Relaxed structures from a DFT study of interstitial Fe at the intrinsic stacking fault on (111) in Ge (Fd-3m)

They can include metastable forms, forms that only their symmetry keeps from distorting, and reference structures, such as a clean host or a free molecule. Many lattices were held, and may come from another functional. Learned potentials proposed many of the starting structures, and made any amorphous part.

A periodic cell with the fault and a point defect at one site (1 Fe and 192 Ge atoms, net moment 2 μB), relaxed in r2SCAN:
193
Lattice="12.0491 -6.9566 0 0 13.9131 0 0 0 26.2725" pbc="T T T"
Fe 4.012 2.315 0.798
Ge 6.027 -3.478 2.441
Ge 10.038 -3.481 2.442
Ge 8.04 -0.004 2.442
Ge 10.041 3.475 2.442
Ge 0.001 6.959 2.442
Ge 4.016 6.965 2.442
Ge 8.029 6.959 2.442
Ge 12.04 6.952 2.441
Ge 2.004 10.435 2.442
Ge 4.015 -0.025 2.456
Ge 1.986 3.49 2.456
Ge 6.042 3.489 2.456
Ge 8.032 -4.638 3.263
Ge 12.041 -4.647 3.26
Ge 6.036 -1.16 3.26
Ge 10.047 -1.163 3.261
Ge 4.014 2.318 3.285
Ge 8.038 2.31 3.26
Ge 2.013 5.808 3.26
Ge 6.019 5.807 3.26
Ge 10.034 5.794 3.261
Ge -0.001 9.276 3.264
Ge 4.016 9.283 3.261
Ge 1.995 12.753 3.26
Ge 8.032 -4.638 5.722
Ge 12.044 -4.638 5.719
Ge 6.028 -1.162 5.719
Ge 10.042 -1.16 5.72
Ge 4.016 2.319 5.743
Ge 8.037 2.318 5.719
Ge 2.007 5.802 5.719
Ge 6.026 5.801 5.719
Ge 10.04 5.797 5.72
Ge 0 9.276 5.722
Ge 4.016 9.277 5.72
Ge 2.005 12.751 5.719
Ge 4.017 -2.317 6.536
Ge 8.036 -2.32 6.54
Ge 2.001 1.156 6.538
Ge 6.033 1.156 6.538
Ge 10.044 1.159 6.54
Ge 0.002 4.638 6.537
Ge 4.017 4.647 6.538
Ge 8.032 4.638 6.537
Ge 12.048 4.637 6.54
Ge 2.009 8.119 6.54
Ge 6.025 8.119 6.54
Ge 10.039 8.116 6.54
Ge 4.016 -2.318 8.994
Ge 8.034 -2.319 8.996
Ge 2.007 1.159 8.996
Ge 6.026 1.158 8.996
Ge 10.042 1.158 8.996
Ge 0 4.637 8.994
Ge 4.016 4.639 8.996
Ge 8.033 4.637 8.994
Ge 12.048 4.637 8.997
Ge 2.009 8.117 8.996
Ge 6.024 8.117 8.996
Ge 10.04 8.115 8.996
Ge 6.025 -3.477 9.817
Ge 10.043 -3.479 9.817
Ge 0 0 9.819
Ge 4.017 0.001 9.816
Ge 8.035 -0.001 9.819
Ge 2.009 3.479 9.816
Ge 6.025 3.479 9.816
Ge 10.041 3.478 9.818
Ge 0.002 6.956 9.818
Ge 4.017 6.958 9.819
Ge 8.032 6.956 9.817
Ge 2.009 10.436 9.817
Ge 6.026 -3.478 12.292
Ge 10.043 -3.478 12.293
Ge 0.001 0 12.294
Ge 4.018 0 12.292
Ge 8.035 0 12.294
Ge 2.01 3.478 12.292
Ge 6.027 3.479 12.292
Ge 10.043 3.478 12.293
Ge 0.002 6.957 12.293
Ge 4.018 6.957 12.294
Ge 8.034 6.957 12.293
Ge 2.01 10.436 12.293
Ge 10.041 -5.797 13.118
Ge 4.017 -2.319 13.119
Ge 8.034 -2.32 13.118
Ge 2.009 1.159 13.118
Ge 6.025 1.159 13.118
Ge 10.042 1.159 13.119
Ge 0.001 4.637 13.119
Ge 4.017 4.637 13.118
Ge 8.034 4.637 13.119
Ge 2.009 8.116 13.118
Ge 6.026 8.116 13.118
Ge 0.001 11.593 13.119
Ge 10.042 -5.797 15.594
Ge 4.017 -2.319 15.594
Ge 8.034 -2.319 15.593
Ge 2.01 1.159 15.594
Ge 6.025 1.159 15.594
Ge 10.042 1.159 15.594
Ge 0.001 4.637 15.595
Ge 4.018 4.637 15.594
Ge 8.034 4.638 15.595
Ge 2.009 8.116 15.594
Ge 6.026 8.115 15.594
Ge 0.002 11.593 15.594
Ge 6.027 -3.479 16.415
Ge 10.042 -3.478 16.416
Ge 0.002 0 16.415
Ge 4.018 0 16.416
Ge 8.034 0 16.414
Ge 2.01 3.478 16.416
Ge 6.027 3.478 16.416
Ge 10.044 3.479 16.417
Ge 0.002 6.957 16.416
Ge 4.018 6.956 16.415
Ge 8.035 6.957 16.416
Ge 2.01 10.434 16.416
Ge 10.04 -3.479 18.873
Ge -0.001 -0.001 18.871
Ge 4.016 -0.002 18.873
Ge 8.032 -0.001 18.87
Ge 2.007 3.478 18.873
Ge 6.026 3.478 18.873
Ge 10.042 3.478 18.873
Ge -0.001 6.956 18.873
Ge 4.016 6.955 18.871
Ge 8.033 6.956 18.873
Ge 2.008 10.433 18.873
Ge 6.025 10.433 18.872
Ge 8.033 -4.638 19.693
Ge 6.026 -1.161 19.689
Ge 10.04 -1.159 19.691
Ge -0.001 2.318 19.689
Ge 4.017 2.318 19.687
Ge 8.035 2.318 19.689
Ge 2.008 5.798 19.69
Ge 6.025 5.798 19.689
Ge 10.042 5.797 19.691
Ge 0.001 9.275 19.693
Ge 4.017 9.274 19.69
Ge 2.007 12.752 19.689
Ge 12.048 -4.64 22.148
Ge 2.005 -1.159 22.148
Ge 6.025 -1.159 22.148
Ge 4.015 2.318 22.145
Ge 8.032 2.316 22.149
Ge 2.009 5.798 22.149
Ge 6.022 5.797 22.148
Ge 8.032 -4.638 22.153
Ge 10.04 -1.16 22.15
Ge 10.039 5.796 22.151
Ge -0.001 9.275 22.154
Ge 4.016 9.275 22.15
Ge 10.041 -5.798 22.972
Ge 4.016 -2.316 22.964
Ge 8.033 -2.318 22.972
Ge 2.011 1.161 22.962
Ge 6.02 1.161 22.962
Ge 10.04 1.158 22.973
Ge 0.002 4.636 22.964
Ge 4.016 4.633 22.962
Ge 8.029 4.635 22.965
Ge 2.009 8.116 22.972
Ge 6.023 8.116 22.972
Ge -0.001 11.595 22.973
Ge 8.035 -2.318 25.432
Ge 12.028 -2.31 25.424
Ge 1.986 1.147 25.415
Ge 6.044 1.145 25.415
Ge 10.043 1.156 25.433
Ge 8.046 4.646 25.425
Ge 12.043 4.638 25.432
Ge 4.013 4.662 25.415
Ge 2.01 8.118 25.432
Ge 6.022 8.119 25.432
Ge 10.037 8.112 25.432
Ge 4.013 11.573 25.424
Ge 4.015 -0.025 26.243
Ge 1.986 3.491 26.243
Ge 6.041 3.488 26.243
Ge 6.03 -3.476 26.255
Ge 10.036 -3.486 26.256
Ge 8.041 -0.003 26.26
Ge 10.042 3.472 26.255
Ge 0.005 6.961 26.255
Ge 4.017 6.965 26.26
Ge 8.027 6.961 26.255
Ge 12.041 6.953 26.259
Ge 1.999 10.435 26.256

A periodic cell with the fault and a point defect at one site (1 Fe and 192 Ge atoms, net moment 4 μB), relaxed in r2SCAN:
193
Lattice="12.0491 -6.9566 0 0 13.9131 0 0 0 26.2725" pbc="T T T"
Ge 6.024 -3.471 2.44
Ge 10.039 -3.472 2.438
Ge 0 0.006 2.438
Ge 4.016 0.006 2.44
Ge 8.031 0.007 2.439
Ge 12.047 0.006 2.437
Ge 2.008 3.484 2.44
Ge 6.023 3.484 2.44
Ge 10.041 3.485 2.438
Ge 4.016 6.964 2.44
Ge 8.033 6.963 2.438
Ge 2.008 10.441 2.439
Ge 8.033 -4.631 3.256
Ge 12.048 -4.631 3.256
Ge 2.008 -1.153 3.258
Ge 6.024 -1.153 3.259
Ge 10.039 -1.152 3.255
Ge 4.016 2.324 3.259
Ge 8.033 2.326 3.256
Ge 2.007 5.804 3.255
Ge 6.025 5.804 3.255
Ge 10.042 5.804 3.256
Ge 0 9.282 3.255
Ge 4.016 9.283 3.259
Ge 8.032 -4.632 5.714
Ge 12.046 -4.63 5.714
Ge 2.008 -1.154 5.717
Ge 6.024 -1.154 5.718
Ge 10.037 -1.152 5.714
Ge 4.016 2.324 5.719
Ge 8.034 2.327 5.714
Ge 2.006 5.805 5.712
Ge 6.026 5.805 5.712
Ge 10.043 5.804 5.714
Ge 0 9.281 5.713
Ge 4.016 9.283 5.719
Ge 10.041 -5.79 6.532
Ge 4.016 -2.311 6.538
Ge 8.032 -2.315 6.533
Ge 12.046 -2.31 6.528
Ge 2.004 1.165 6.532
Ge 6.029 1.166 6.532
Ge 10.041 1.166 6.533
Ge 4.016 4.647 6.524
Ge 8.035 4.647 6.529
Ge 2.008 8.123 6.533
Ge 6.025 8.123 6.533
Ge 0.001 11.598 6.532
Ge 10.038 -5.791 8.989
Ge 4.015 -2.311 8.998
Ge 8.03 -2.317 8.99
Ge 12.042 -2.308 8.984
Ge 1.999 1.17 8.989
Ge 6.032 1.17 8.989
Ge 10.041 1.165 8.989
Ge 8.037 4.648 8.985
Ge 4.015 4.657 8.977
Ge 2.008 8.121 8.989
Ge 6.022 8.121 8.989
Ge 0 11.595 8.989
Ge 6.023 -3.475 9.816
Ge 10.041 -3.474 9.814
Ge 4.016 0.021 9.8
Ge 8.037 0 9.812
Ge 2.007 3.496 9.788
Ge 6.023 3.495 9.789
Ge 10.039 3.483 9.813
Ge 0 6.964 9.814
Ge 4.016 6.968 9.817
Ge 8.032 6.964 9.815
Ge 12.043 6.957 9.811
Ge 2.008 10.438 9.817
Ge 10.046 -3.486 12.29
Ge 4.016 -0.037 12.276
Ge 8.075 -0.043 12.292
Ge 1.985 3.493 12.261
Ge 6.046 3.493 12.262
Ge 10.035 3.471 12.289
Ge 4.015 6.941 12.295
Ge 12.008 6.916 12.291
Ge 0.005 6.963 12.29
Ge 8.028 6.962 12.291
Ge 2.009 10.419 12.293
Ge 6.023 10.418 12.291
Ge 8.033 -2.353 13.125
Ge 12.038 -2.306 13.12
Ge 1.962 1.166 13.061
Ge 6.071 1.165 13.062
Ge 10.053 1.157 13.122
Ge 4.015 4.594 13.124
Ge 8.043 4.649 13.12
Ge 12.045 4.606 13.123
Ge 2.013 8.107 13.122
Ge 6.018 8.107 13.121
Ge 10.029 8.114 13.123
Ge 4.017 11.568 13.123
Fe 4.017 1.77 14.346
Ge 8.033 -2.349 15.593
Ge 12.037 -2.305 15.597
Ge 10.053 1.158 15.593
Ge 4.016 4.595 15.593
Ge 12.045 4.608 15.592
Ge 8.045 4.65 15.596
Ge 2.014 8.109 15.594
Ge 6.018 8.109 15.595
Ge 10.03 8.114 15.593
Ge 4.017 11.571 15.595
Ge 1.97 1.171 15.655
Ge 6.063 1.171 15.657
Ge 10.046 -3.485 16.423
Ge 4.017 -0.034 16.44
Ge 8.07 -0.037 16.419
Ge 10.036 3.471 16.423
Ge 4.016 6.941 16.417
Ge 12.013 6.92 16.419
Ge 0.007 6.964 16.423
Ge 8.028 6.963 16.422
Ge 2.009 10.422 16.421
Ge 6.024 10.421 16.423
Ge 1.985 3.497 16.452
Ge 6.048 3.498 16.452
Ge 6.021 -3.476 18.88
Ge 10.039 -3.474 18.881
Ge 4.014 0.017 18.899
Ge 8.033 0.001 18.882
Ge 12.047 0.006 18.88
Ge 2 3.497 18.905
Ge 6.03 3.498 18.905
Ge 10.039 3.482 18.881
Ge 4.014 6.963 18.878
Ge 8.031 6.963 18.88
Ge 12.045 6.957 18.882
Ge 2.009 10.437 18.878
Ge 8.031 -4.632 19.699
Ge 12.044 -4.636 19.702
Ge 2.005 -1.156 19.699
Ge 6.024 -1.155 19.698
Ge 10.042 -1.155 19.701
Ge 4.016 2.339 19.704
Ge 8.035 2.321 19.702
Ge 2.007 5.815 19.711
Ge 6.022 5.816 19.711
Ge 10.037 5.801 19.7
Ge 0 9.282 19.698
Ge 4.015 9.279 19.701
Ge 8.031 -4.631 22.158
Ge 12.046 -4.635 22.16
Ge 2.006 -1.154 22.158
Ge 6.024 -1.154 22.157
Ge 10.04 -1.155 22.16
Ge 4.015 2.327 22.162
Ge 8.033 2.322 22.16
Ge 12.048 2.325 22.157
Ge 2.007 5.808 22.166
Ge 6.023 5.808 22.166
Ge 10.038 5.802 22.159
Ge 4.015 9.281 22.16
Ge 10.038 -5.792 22.977
Ge 4.015 -2.312 22.976
Ge 8.032 -2.313 22.976
Ge 2.007 1.165 22.976
Ge 6.024 1.165 22.976
Ge 10.042 1.165 22.977
Ge 0 4.642 22.977
Ge 4.015 4.647 22.98
Ge 8.031 4.643 22.977
Ge 12.048 4.644 22.976
Ge 2.007 8.126 22.981
Ge 6.024 8.126 22.981
Ge 10.039 -5.791 25.435
Ge 4.015 -2.312 25.435
Ge 8.032 -2.312 25.435
Ge 2.008 1.165 25.435
Ge 6.023 1.165 25.435
Ge 10.04 1.166 25.435
Ge -0.001 4.643 25.436
Ge 4.015 4.645 25.437
Ge 8.032 4.643 25.436
Ge 12.048 4.644 25.435
Ge 2.007 8.125 25.438
Ge 6.024 8.125 25.438
Ge 6.024 -3.47 26.255
Ge 10.04 -3.472 26.253
Ge -0.001 0.007 26.252
Ge 4.016 0.007 26.254
Ge 8.032 0.007 26.253
Ge 2.008 3.484 26.254
Ge 6.024 3.484 26.254
Ge 10.04 3.485 26.253
Ge -0.001 6.963 26.253
Ge 4.016 6.965 26.254
Ge 8.032 6.962 26.253
Ge 2.008 10.443 26.254

A periodic cell with the fault and a point defect at one site (1 Fe and 192 Ge atoms, net moment 2 μB), relaxed in r2SCAN:
193
Lattice="12.0491 -6.9566 0 0 13.9131 0 0 0 26.2725" pbc="T T T"
Ge 10.032 -3.475 2.435
Ge 4.013 0.001 2.438
Ge 8.025 0.004 2.435
Ge 12.044 0 2.437
Ge 2.003 3.481 2.44
Ge 6.022 3.482 2.435
Ge 10.036 3.48 2.438
Ge 4.011 6.958 2.438
Ge 8.029 6.959 2.437
Ge 12.044 6.958 2.439
Ge 2.003 10.433 2.435
Ge 6.017 10.437 2.435
Ge 8.024 -4.634 3.252
Ge 12.041 -4.634 3.253
Ge 6.021 -1.158 3.257
Ge 10.033 -1.155 3.252
Ge 4.015 2.322 3.253
Ge 8.028 2.322 3.257
Ge 12.044 2.319 3.254
Ge 2.004 5.8 3.258
Ge 6.021 5.801 3.254
Ge 10.036 5.798 3.258
Ge 4.011 9.277 3.257
Ge 2.005 12.752 3.253
Ge 12.018 -4.62 5.712
Ge 6.023 -1.159 5.717
Ge 10.029 -1.152 5.709
Ge 4.025 2.328 5.712
Ge 8.028 2.323 5.716
Ge 12.043 2.317 5.712
Ge 2.004 5.8 5.717
Ge 6.022 5.801 5.712
Ge 10.036 5.798 5.717
Ge 4.01 9.275 5.716
Ge 8.02 9.28 5.709
Ge 2.005 12.74 5.712
Ge 4.019 -2.321 6.538
Ge 8.03 -2.318 6.537
Ge 12.037 -2.303 6.53
Ge 1.993 1.168 6.469
Ge 6.027 1.158 6.538
Ge 10.035 1.163 6.535
Ge 4.016 4.644 6.535
Ge 8.028 4.641 6.538
Ge 12.043 4.634 6.534
Ge 2.003 8.119 6.538
Ge 6.018 8.118 6.535
Ge 10.021 8.118 6.53
Ge 2.085 1.111 8.895
Ge 8.035 -2.322 8.996
Ge 12.029 -2.296 8.983
Ge 6.051 1.152 8.995
Ge 10.042 1.167 8.992
Ge 4.033 4.639 8.992
Ge 8.034 4.639 8.995
Ge 2.005 8.112 8.996
Ge 6.018 8.108 8.992
Ge 10.01 8.119 8.982
Ge 0.006 11.576 8.991
Ge 4.035 11.571 8.995
Ge 10.043 -3.48 9.816
Ge 4.061 -0.028 9.809
Ge 8.052 -0.004 9.818
Ge 12.041 0.012 9.818
Ge 6.032 3.469 9.818
Ge 10.039 3.478 9.817
Ge 1.999 3.569 9.813
Ge 11.967 6.918 9.811
Ge 4.015 6.957 9.817
Ge 8.018 6.955 9.817
Ge 2.02 10.431 9.818
Ge 6.037 10.418 9.818
Fe 1.462 1.478 11.071
Ge 10.045 -3.48 12.294
Ge 4.07 -0.03 12.305
Ge 8.056 -0.004 12.294
Ge 12.044 0.013 12.294
Ge 6.033 3.469 12.293
Ge 10.04 3.477 12.293
Ge 2.002 3.571 12.294
Ge 11.969 6.917 12.292
Ge 4.018 6.958 12.293
Ge 8.02 6.955 12.294
Ge 2.021 10.433 12.293
Ge 6.04 10.416 12.294
Ge 8.037 -2.322 13.118
Ge 12.031 -2.296 13.132
Ge 6.057 1.152 13.121
Ge 10.045 1.166 13.123
Ge 4.033 4.64 13.122
Ge 8.035 4.639 13.119
Ge 2.008 8.112 13.119
Ge 6.021 8.107 13.123
Ge 10.013 8.118 13.131
Ge 0.005 11.578 13.12
Ge 4.039 11.569 13.121
Ge 2.1 1.106 13.233
Ge 8.029 -2.317 15.596
Ge 12.032 -2.307 15.604
Ge 6.026 1.163 15.596
Ge 10.035 1.163 15.598
Ge 4.018 4.644 15.598
Ge 8.029 4.641 15.596
Ge 12.045 4.632 15.596
Ge 2.003 8.117 15.596
Ge 6.018 8.118 15.598
Ge 10.022 8.123 15.603
Ge 4.014 11.591 15.596
Ge 1.996 1.166 15.673
Ge 6.023 -3.476 16.422
Ge 10.033 -3.474 16.43
Ge 4.025 -0.004 16.427
Ge 8.03 0.001 16.422
Ge 12.043 0.01 16.427
Ge 2 3.507 16.426
Ge 6.023 3.481 16.422
Ge 10.035 3.48 16.423
Ge 12.021 6.949 16.425
Ge 4.012 6.961 16.423
Ge 8.022 6.957 16.427
Ge 2.005 10.435 16.422
Ge 10.033 -3.475 18.885
Ge 4.015 0 18.883
Ge 8.029 0.001 18.879
Ge 12.043 0.005 18.882
Ge 2.002 3.485 18.883
Ge 6.021 3.48 18.879
Ge 10.035 3.48 18.88
Ge 4.011 6.959 18.88
Ge 8.025 6.957 18.882
Ge 12.039 6.957 18.883
Ge 2.004 10.436 18.879
Ge 6.02 10.436 18.879
Ge 12.043 -4.635 19.697
Ge 6.023 -1.159 19.699
Ge 10.037 -1.156 19.7
Ge 4.012 2.322 19.695
Ge 8.028 2.32 19.698
Ge 12.044 2.323 19.7
Ge 2.003 5.803 19.701
Ge 6.018 5.798 19.699
Ge 10.032 5.797 19.701
Ge 4.012 9.277 19.698
Ge 8.027 9.276 19.7
Ge 2.003 12.755 19.695
Ge 12.044 -4.636 22.156
Ge 2.002 -1.157 22.155
Ge 6.02 -1.158 22.157
Ge 10.036 -1.156 22.158
Ge 4.01 2.321 22.155
Ge 8.027 2.32 22.157
Ge 12.043 2.322 22.158
Ge 2.003 5.8 22.159
Ge 6.018 5.799 22.158
Ge 10.034 5.799 22.158
Ge 4.012 9.277 22.157
Ge 8.027 9.277 22.158
Ge 10.036 -5.795 22.975
Ge 4.011 -2.316 22.974
Ge 8.028 -2.317 22.975
Ge 12.044 -2.317 22.975
Ge 2.003 1.162 22.975
Ge 6.019 1.162 22.973
Ge 10.036 1.162 22.976
Ge 4.011 4.64 22.976
Ge 8.027 4.639 22.975
Ge 12.044 4.641 22.976
Ge 2.003 8.119 22.975
Ge 6.019 8.117 22.976
Ge 10.036 -5.795 25.433
Ge 8.026 -2.317 25.433
Ge 12.044 -2.318 25.433
Ge 2.003 1.161 25.434
Ge 6.018 1.162 25.431
Ge 10.035 1.161 25.434
Ge 4.011 4.639 25.434
Ge 8.028 4.64 25.433
Ge 12.044 4.64 25.434
Ge 2.003 8.117 25.433
Ge 6.019 8.117 25.434
Ge 4.01 11.597 25.431
Ge 6.018 -3.476 26.25
Ge 10.035 -3.476 26.25
Ge 8.026 0.003 26.25
Ge 12.045 -6.954 26.253
Ge 4.012 0.002 26.252
Ge 12.044 0.001 26.251
Ge 2.003 3.48 26.253
Ge 6.02 3.48 26.25
Ge 10.036 3.481 26.252
Ge 4.011 6.958 26.252
Ge 8.029 6.959 26.251
Ge 2.003 10.436 26.25

A periodic cell with the fault and a point defect at one site (1 Fe and 192 Ge atoms, net moment 2 μB), relaxed in r2SCAN:
193
Lattice="12.0491 -6.9566 0 0 13.9131 0 0 0 26.2725" pbc="T T T"
Fe 2.008 1.161 1.624
Ge 10.031 -3.475 2.432
Ge 4.035 -0.013 2.449
Ge 8.035 0.008 2.436
Ge 12.041 -0.003 2.436
Ge 2.006 3.502 2.449
Ge 6.03 3.482 2.431
Ge 10.044 3.473 2.436
Ge 12.03 6.946 2.449
Ge 4.024 6.956 2.436
Ge 8.029 6.963 2.437
Ge 2.006 10.425 2.432
Ge 6.017 10.43 2.436
Ge 8.029 -4.634 3.26
Ge 12.027 -4.624 3.278
Ge 6.043 -1.168 3.267
Ge 10.037 -1.16 3.26
Ge 4.035 2.33 3.276
Ge 8.033 2.324 3.259
Ge 2.01 5.818 3.267
Ge 6.028 5.796 3.26
Ge 10.025 5.788 3.267
Ge 0 9.271 3.259
Ge 4.013 9.273 3.26
Ge 2.009 12.728 3.277
Ge 8.032 -4.637 5.72
Ge 2.007 -1.156 5.73
Ge 6.021 -1.158 5.728
Ge 10.039 -1.16 5.72
Ge 0.002 2.317 5.731
Ge 4.012 2.317 5.73
Ge 8.031 2.32 5.719
Ge 2.007 5.794 5.728
Ge 6.024 5.796 5.72
Ge 10.043 5.799 5.728
Ge 0 9.275 5.719
Ge 4.014 9.275 5.72
Ge 10.04 -5.795 6.544
Ge 8.032 -2.319 6.541
Ge 12.046 -2.32 6.543
Ge 2.008 1.16 6.545
Ge 6.024 1.162 6.543
Ge 10.04 1.16 6.538
Ge 4.018 4.637 6.543
Ge 8.033 4.638 6.541
Ge 2.007 8.116 6.541
Ge 6.024 8.116 6.538
Ge 0.001 11.593 6.543
Ge 4.014 11.593 6.543
Ge 8.032 -2.32 8.999
Ge 12.047 -2.318 9
Ge 2.006 1.159 9.001
Ge 6.024 1.159 8.999
Ge 10.039 1.158 8.996
Ge 4.016 4.638 9
Ge 8.031 4.637 8.998
Ge 12.047 4.635 8.999
Ge 2.007 8.116 8.999
Ge 6.023 8.115 8.996
Ge 10.037 8.116 9
Ge 4.016 11.592 9
Ge 6.025 -3.48 9.821
Ge 10.041 -3.478 9.822
Ge 4.016 -0.001 9.82
Ge 8.033 -0.001 9.82
Ge 2.007 3.479 9.82
Ge 6.024 3.478 9.822
Ge 10.04 3.477 9.82
Ge -0.001 6.958 9.821
Ge 4.016 6.957 9.82
Ge 8.031 6.956 9.821
Ge 12.047 6.955 9.82
Ge 2.008 10.435 9.822
Ge 6.026 -3.479 12.296
Ge 10.042 -3.478 12.297
Ge 0 0 12.295
Ge 4.016 0 12.295
Ge 8.034 0 12.296
Ge 2.008 3.479 12.296
Ge 6.024 3.478 12.297
Ge 10.04 3.478 12.295
Ge 0 6.958 12.296
Ge 4.017 6.958 12.296
Ge 8.032 6.956 12.296
Ge 2.008 10.436 12.297
Ge 4.016 -2.319 13.121
Ge 8.032 -2.319 13.122
Ge 2.007 1.159 13.122
Ge 6.024 1.158 13.121
Ge 10.04 1.159 13.123
Ge -0.001 4.638 13.121
Ge 4.015 4.638 13.121
Ge 8.031 4.637 13.121
Ge 12.047 4.637 13.121
Ge 2.008 8.116 13.122
Ge 6.024 8.116 13.123
Ge 10.039 8.115 13.121
Ge 10.04 -5.797 15.597
Ge 4.016 -2.319 15.596
Ge 8.032 -2.318 15.597
Ge 2.008 1.16 15.597
Ge 6.024 1.159 15.596
Ge 10.041 1.16 15.598
Ge 0 4.638 15.597
Ge 4.016 4.638 15.597
Ge 8.033 4.638 15.597
Ge 2.008 8.116 15.597
Ge 6.024 8.116 15.599
Ge -0.001 11.595 15.596
Ge 6.025 -3.477 16.419
Ge 10.041 -3.477 16.418
Ge 0 0.001 16.419
Ge 4.017 0.001 16.419
Ge 8.033 0.001 16.419
Ge 2.009 3.479 16.419
Ge 6.025 3.479 16.417
Ge 10.042 3.48 16.419
Ge 0.001 6.957 16.419
Ge 4.017 6.957 16.42
Ge 8.034 6.957 16.42
Ge 2.008 10.436 16.418
Ge 6.023 -3.478 18.876
Ge 10.039 -3.478 18.874
Ge -0.001 0 18.876
Ge 4.016 0 18.876
Ge 8.031 0 18.876
Ge 2.007 3.479 18.876
Ge 6.025 3.479 18.873
Ge 10.041 3.479 18.875
Ge -0.001 6.956 18.876
Ge 4.016 6.956 18.876
Ge 8.033 6.957 18.876
Ge 2.008 10.434 18.874
Ge 8.032 -4.637 19.693
Ge 12.048 -4.636 19.693
Ge 2.008 -1.16 19.692
Ge 6.024 -1.159 19.695
Ge 10.04 -1.159 19.693
Ge 4.017 2.32 19.692
Ge 8.033 2.32 19.692
Ge 2.008 5.797 19.696
Ge 6.026 5.797 19.693
Ge 10.041 5.798 19.695
Ge 0 9.275 19.693
Ge 4.016 9.275 19.693
Ge 8.03 -4.636 22.152
Ge 12.04 -4.633 22.153
Ge 6.022 -1.158 22.155
Ge 10.037 -1.158 22.151
Ge 4.023 2.324 22.152
Ge 8.034 2.321 22.151
Ge 2.007 5.796 22.155
Ge 6.026 5.799 22.151
Ge 10.041 5.798 22.155
Ge -0.001 9.273 22.151
Ge 4.015 9.273 22.151
Ge 2.007 12.745 22.153
Ge 2.008 1.16 22.948
Ge 10.036 -5.795 22.973
Ge 8.031 -2.317 22.972
Ge 12.045 -2.315 22.973
Ge 6.028 1.161 22.972
Ge 10.041 1.16 22.97
Ge 4.019 4.641 22.972
Ge 8.034 4.639 22.971
Ge 12.048 4.634 22.972
Ge 2.008 8.115 22.972
Ge 6.024 8.116 22.97
Ge 4.017 11.591 22.972
Ge 10.034 -5.787 25.431
Ge 8.025 -2.315 25.431
Ge 12.036 -2.318 25.431
Ge 2.008 1.16 25.406
Ge 6.03 1.17 25.431
Ge 10.04 1.16 25.428
Ge 4.027 4.639 25.431
Ge 8.038 4.642 25.431
Ge 2.007 8.108 25.431
Ge 6.023 8.116 25.428
Ge 0.005 11.584 25.431
Ge 4.01 11.584 25.431
Ge 10.032 -3.473 26.25
Ge 4.037 -0.011 26.236
Ge 8.033 0.004 26.25
Ge 12.045 0 26.25
Ge 2.008 3.503 26.235
Ge 6.032 3.484 26.249
Ge 10.043 3.477 26.249
Ge 12.029 6.945 26.235
Ge 4.019 6.956 26.25
Ge 8.031 6.96 26.25
Ge 2.008 10.426 26.249
Ge 6.021 10.433 26.25
